Relaxed structures: I-42d CdSnP2(110) on Fddd Ag2SeO4(011)

2 cells of CdSnP2(110) on 2 of Ag2SeO4(011), with [1-10] along [01-1]; the film is strained by +3.0% and −0.8% in the plane and −1.2% along its normal. The learned potential PET-MAD placed the film on the substrate, for up to three pairs of terminations. DFT then relaxed up to 6 Å on each side of the interface, with the rest of the substrate held and the rest of the film rigid, and the same atoms of each slab alone.

The interface (48 Ag, 22 Cd, 96 O, 44 P, 24 Se and 22 Sn atoms), relaxed in r2SCAN+rVV10:
256
Lattice="0 8.2914 0 -11.9147 0 0 0 0 60.48" pbc="T T F"
O -11.446 3.708 7.224
O -5.488 3.708 7.224
O -10.926 7.856 7.223
O -4.968 7.856 7.223
Ag -8.976 0.35 7.734
Ag -3.019 0.35 7.734
Ag -7.431 4.503 7.74
Ag -1.473 4.503 7.74
O -6.975 1.056 8.296
O -1.018 1.056 8.296
O -9.439 5.207 8.286
O -3.482 5.207 8.286
Se -10.419 3.872 8.497
Se -4.462 3.872 8.497
Se -5.984 8.019 8.504
Se -0.027 8.019 8.504
O -9.441 2.545 8.652
O -3.484 2.545 8.652
O -6.957 6.689 8.671
O -1 6.689 8.671
O -11.268 4.029 9.924
O -5.31 4.029 9.924
O -11.082 8.184 9.924
O -5.125 8.184 9.924
Ag -7.37 2.665 10.021
Ag -1.412 2.665 10.021
Ag -9.035 6.81 10.021
Ag -3.078 6.81 10.021
Ag -10.407 1.816 11.084
Ag -4.45 1.816 11.084
Ag -5.975 5.958 11.086
Ag -0.018 5.958 11.086
O -8.386 0.468 11.232
O -2.429 0.468 11.232
O -7.998 4.615 11.231
O -2.041 4.615 11.231
O -6.511 1.95 12.421
O -0.554 1.95 12.421
O -9.872 6.096 12.421
O -3.914 6.096 12.421
Se -7.447 0.583 12.596
Se -1.489 0.583 12.596
Se -8.936 4.729 12.596
Se -2.979 4.729 12.596
O -9.872 3.361 12.771
O -3.914 3.361 12.771
O -6.511 7.507 12.771
O -0.554 7.507 12.771
O -8.383 0.706 13.969
O -2.425 0.706 13.969
O -8 4.852 13.969
O -2.043 4.852 13.969
Ag -5.957 3.542 14.072
Ag 0 3.542 14.072
Ag -10.425 7.688 14.072
Ag -4.468 7.688 14.072
Ag -8.936 2.66 15.169
Ag -2.979 2.66 15.169
Ag -7.447 6.806 15.169
Ag -1.489 6.806 15.169
O -10.979 1.351 15.271
O -5.022 1.351 15.271
O -11.361 5.497 15.271
O -5.404 5.497 15.271
O -6.893 2.841 16.47
O -0.936 2.841 16.47
O -9.49 6.987 16.47
O -3.532 6.987 16.47
Se -5.957 1.474 16.645
Se 0 1.474 16.645
Se -10.425 5.619 16.645
Se -4.468 5.619 16.645
O -6.893 0.106 16.82
O -0.936 0.106 16.82
O -9.49 4.252 16.82
O -3.532 4.252 16.82
O -10.979 1.597 18.018
O -5.022 1.597 18.018
O -11.361 5.742 18.018
O -5.404 5.742 18.018
Ag -8.936 0.287 18.12
Ag -2.979 0.287 18.12
Ag -7.447 4.433 18.12
Ag -1.489 4.433 18.12
Ag -10.425 3.551 19.218
Ag -4.468 3.551 19.218
Ag -5.957 7.697 19.218
Ag 0 7.697 19.218
O -8.383 2.241 19.32
O -2.425 2.241 19.32
O -8 6.387 19.32
O -2.043 6.387 19.32
O -6.511 3.732 20.519
O -0.554 3.732 20.519
O -9.872 7.878 20.519
O -3.914 7.878 20.519
Se -7.447 2.364 20.694
Se -1.489 2.364 20.694
Se -8.936 6.51 20.694
Se -2.979 6.51 20.694
O -6.511 0.997 20.869
O -0.554 0.997 20.869
O -9.872 5.143 20.869
O -3.914 5.143 20.869
O -8.383 2.487 22.067
O -2.425 2.487 22.067
O -8 6.633 22.067
O -2.043 6.633 22.067
Ag -10.425 1.178 22.169
Ag -4.468 1.178 22.169
Ag -5.957 5.324 22.169
Ag 0 5.324 22.169
Ag -7.447 0.296 23.267
Ag -1.489 0.296 23.267
Ag -8.936 4.441 23.267
Ag -2.979 4.441 23.267
O -10.979 3.132 23.369
O -5.022 3.132 23.369
O -11.361 7.278 23.369
O -5.404 7.278 23.369
O -9.49 0.477 24.568
O -3.532 0.477 24.568
O -6.893 4.623 24.568
O -0.936 4.623 24.568
Se -5.957 3.255 24.743
Se 0 3.255 24.743
Se -10.425 7.401 24.743
Se -4.468 7.401 24.743
O -6.893 1.888 24.918
O -0.936 1.888 24.918
O -9.49 6.033 24.918
O -3.532 6.033 24.918
O -10.972 3.341 26.105
O -5.013 3.358 26.098
O -11.398 7.514 26.088
O -5.395 7.514 26.106
Ag -8.871 2.128 26.25
Ag -2.917 2.037 26.253
Ag -7.469 6.127 26.297
Ag -1.553 6.227 26.394
Ag -11.74 1.212 27.275
Ag -5.787 1.2 27.346
Ag -10.676 5.322 27.262
Ag -4.681 5.316 27.292
O -7.862 8.254 27.299
O -2.548 4.09 27.43
O -8.656 4.03 27.694
O -1.397 7.991 28.286
O -3.646 1.251 28.469
O -9.659 1.28 28.714
O -6.648 5.47 28.717
O -9.639 6.859 28.705
Se -8.677 8.214 28.733
Se -1.637 3.978 28.818
O -0.575 5.231 28.82
O -3.73 6.847 28.827
O -0.88 2.527 28.915
O -6.578 2.768 28.9
Se -7.545 4.091 28.913
Se -2.831 8.216 29.044
O -7.688 8.22 30.025
O -2.687 4.12 30.14
Ag -4.466 2.681 30.443
O -8.379 4.179 30.395
Ag -10.975 6.644 30.361
Ag -10.888 1.582 30.46
Ag -4.748 5.8 30.516
O -2.744 0.225 30.703
P -6.003 2.018 32.124
P -0.287 6.159 32.242
Cd -7.516 0.026 32.322
P -0.305 1.995 32.318
Sn -7.468 3.954 32.341
Cd -1.753 4.129 32.327
P -6.191 6.113 32.327
Sn -1.635 8.162 32.486
P -9.218 4.08 34.168
Sn -10.677 2.024 34.309
Cd -10.706 6.179 34.288
P -3.324 8.242 34.33
P -9.195 8.259 34.269
Cd -4.835 2.03 34.352
P -3.286 4.08 34.363
Sn -4.733 6.146 34.363
P -0.262 2.034 36.35
Cd -7.777 4.101 36.334
P -6.283 2.002 36.441
Sn -1.747 4.083 36.374
P -0.262 6.133 36.402
P -6.259 6.175 36.376
Sn -7.732 8.228 36.359
Cd -1.76 8.229 36.385
Cd -10.705 2.012 38.436
Sn -4.742 2.018 38.443
P -3.254 4.061 38.412
Sn -10.7 6.164 38.443
Cd -4.748 6.158 38.436
P -9.212 8.207 38.412
P -9.223 4.117 38.474
P -3.266 8.263 38.474
P -6.245 2.043 40.473
P -0.274 1.988 40.535
Sn -7.721 4.091 40.503
Cd -1.769 4.084 40.51
P -6.232 6.134 40.535
P -0.288 6.189 40.473
Cd -7.726 8.229 40.51
Sn -1.764 8.237 40.503
P -9.212 4.061 42.541
P -3.254 8.207 42.541
Sn -10.7 2.018 42.572
Cd -4.748 2.012 42.565
P -3.266 4.117 42.603
Cd -10.705 6.158 42.565
Sn -4.742 6.164 42.572
P -9.223 8.263 42.603
P -0.288 2.043 44.602
Cd -7.726 4.084 44.639
Sn -1.764 4.091 44.632
P -6.245 6.189 44.602
Sn -7.721 8.237 44.632
Cd -1.769 8.229 44.639
P -6.232 1.988 44.664
P -0.274 6.134 44.664
Cd -10.705 2.012 46.694
Sn -4.742 2.018 46.701
P -9.223 4.117 46.732
P -3.254 4.061 46.67
Sn -10.7 6.164 46.701
Cd -4.748 6.158 46.694
P -9.212 8.207 46.67
P -3.266 8.263 46.732
Sn -7.71 4.096 48.743
Cd -1.741 4.074 48.73
Cd -7.698 8.22 48.73
Sn -1.752 8.242 48.743
P -6.217 2.045 48.767
P -0.243 1.981 48.793
P -6.2 6.126 48.793
P -0.26 6.191 48.767
Sn -10.646 1.99 50.847
P -9.215 4.071 50.776
Sn -4.689 6.136 50.847
P -3.258 8.216 50.776
P -3.255 4.051 50.856
P -9.212 8.197 50.856
Cd -4.798 1.987 50.966
Cd -10.755 6.133 50.966
Sn -7.284 0.032 52.432
Sn -1.327 4.177 52.432
Cd -7.319 3.997 52.459
Cd -1.362 8.143 52.459
P -0.11 2.059 52.961
P -6.068 6.205 52.961
P -6.077 1.951 53.235
P -0.12 6.096 53.235

The strained slab of I-42d CdSnP2(110) alone (22 Cd, 44 P and 22 Sn atoms), relaxed in r2SCAN+rVV10:
88
Lattice="0 8.2914 0 -11.9147 0 0 0 0 34.56" pbc="T T F"
P -6.051 2.061 6.604
P -0.093 6.207 6.604
P -0.094 1.951 6.877
P -6.051 6.096 6.877
Cd -7.276 0.015 7.391
Sn -7.257 3.974 7.434
Cd -1.319 4.161 7.391
Sn -1.3 8.119 7.434
Cd -4.787 2.042 8.883
Cd -10.744 6.188 8.883
Sn -10.634 2.018 8.988
P -9.208 4.112 8.989
Sn -4.676 6.163 8.988
P -3.25 8.258 8.989
P -3.229 4.088 9.061
P -9.187 8.234 9.061
P -0.226 2.034 11.046
P -6.183 6.18 11.046
P -6.2 1.975 11.086
Cd -7.684 4.093 11.114
Sn -1.729 4.066 11.101
P -0.243 6.12 11.086
Sn -7.686 8.212 11.101
Cd -1.727 8.238 11.114
Cd -10.684 2 13.145
P -3.233 4.049 13.12
Cd -4.727 6.146 13.145
P -9.191 8.194 13.12
Sn -4.721 2.006 13.152
P -9.202 4.105 13.183
Sn -10.679 6.152 13.152
P -3.245 8.251 13.183
P -6.224 2.031 15.182
P -0.253 1.976 15.243
Sn -7.7 4.079 15.212
Cd -1.748 4.072 15.219
P -6.211 6.122 15.243
P -0.267 6.177 15.182
Cd -7.705 8.217 15.219
Sn -1.743 8.225 15.212
P -9.191 4.049 17.249
P -3.233 8.194 17.249
Sn -10.679 2.006 17.28
Cd -4.727 2 17.274
P -3.245 4.105 17.312
Cd -10.684 6.146 17.274
Sn -4.721 6.152 17.28
P -9.202 8.251 17.312
P -0.267 2.031 19.311
Cd -7.705 4.072 19.348
Sn -1.743 4.079 19.341
P -6.224 6.177 19.311
Sn -7.7 8.225 19.341
Cd -1.748 8.217 19.348
P -6.211 1.976 19.372
P -0.253 6.122 19.372
Cd -10.684 2 21.403
Sn -4.721 2.006 21.41
P -3.233 4.049 21.378
P -9.202 4.105 21.441
Cd -4.727 6.146 21.403
Sn -10.679 6.152 21.41
P -9.191 8.194 21.378
P -3.245 8.251 21.441
Cd -1.72 4.062 23.439
Cd -7.677 8.208 23.439
P -6.196 2.033 23.476
P -0.222 1.968 23.502
Sn -7.689 4.083 23.452
P -6.179 6.114 23.502
P -0.238 6.179 23.476
Sn -1.732 8.229 23.452
P -9.194 4.058 25.485
P -3.237 8.204 25.485
Sn -10.625 1.978 25.555
P -3.234 4.039 25.565
Sn -4.668 6.124 25.555
P -9.191 8.185 25.565
Cd -4.777 1.975 25.675
Cd -10.735 6.121 25.675
Sn -7.263 0.019 27.141
Sn -1.306 4.165 27.141
Cd -7.298 3.985 27.168
Cd -1.341 8.13 27.168
P -0.089 2.047 27.669
P -6.047 6.193 27.669
P -6.056 1.938 27.944
P -0.099 6.084 27.944
